Relaxed structures: MgSiF6

In MgSiF6, every Mg atom was replaced by Sr or Ba. Each began in the structure of MgSiF6, and the atoms and the lattice relaxed within its symmetry.

MgSiF6 (Fm-3m), relaxed in r2SCAN+D4 (our DFT code):
{"group": "Fm-3m", "cell": {"a": 7.301}, "sites": [["F", "24e", 0, 0, 0.2692], ["Mg", "4a", 0, 0, 0], ["Si", "4b", 0, 0, 0.5]]}

MgSiF6 (Fm-3m), relaxed in PBEsol+D3 (SIESTA):
{"group": "Fm-3m", "cell": {"a": 7.363}, "sites": [["F", "24e", 0, 0, 0.2686], ["Mg", "4a", 0, 0, 0], ["Si", "4b", 0, 0, 0.5]]}

SrSiF6 (Fm-3m), relaxed in r2SCAN (our DFT code):
{"group": "Fm-3m", "cell": {"a": 8.198}, "sites": [["F", "24e", 0, 0, 0.2936], ["Si", "4b", 0, 0, 0.5], ["Sr", "4a", 0, 0, 0]]}

SrSiF6 (Fm-3m), relaxed in LDA (our DFT code):
{"group": "Fm-3m", "cell": {"a": 8.069}, "sites": [["F", "24e", 0, 0, 0.2914], ["Si", "4b", 0, 0, 0.5], ["Sr", "4a", 0, 0, 0]]}

SrSiF6 (Fm-3m), relaxed in PBEsol+D3 (SIESTA):
{"group": "Fm-3m", "cell": {"a": 8.193}, "sites": [["F", "24e", 0, 0, 0.2908], ["Si", "4b", 0, 0, 0.5], ["Sr", "4a", 0, 0, 0]]}

BaSiF6 (Fm-3m), relaxed in LDA (our DFT code):
{"group": "Fm-3m", "cell": {"a": 8.414}, "sites": [["Ba", "4a", 0, 0, 0], ["F", "24e", 0, 0, 0.2998], ["Si", "4b", 0, 0, 0.5]]}

BaSiF6 (Fm-3m), relaxed in PBEsol+D3 (SIESTA):
{"group": "Fm-3m", "cell": {"a": 8.528}, "sites": [["Ba", "4a", 0, 0, 0], ["F", "24e", 0, 0, 0.2987], ["Si", "4b", 0, 0, 0.5]]}
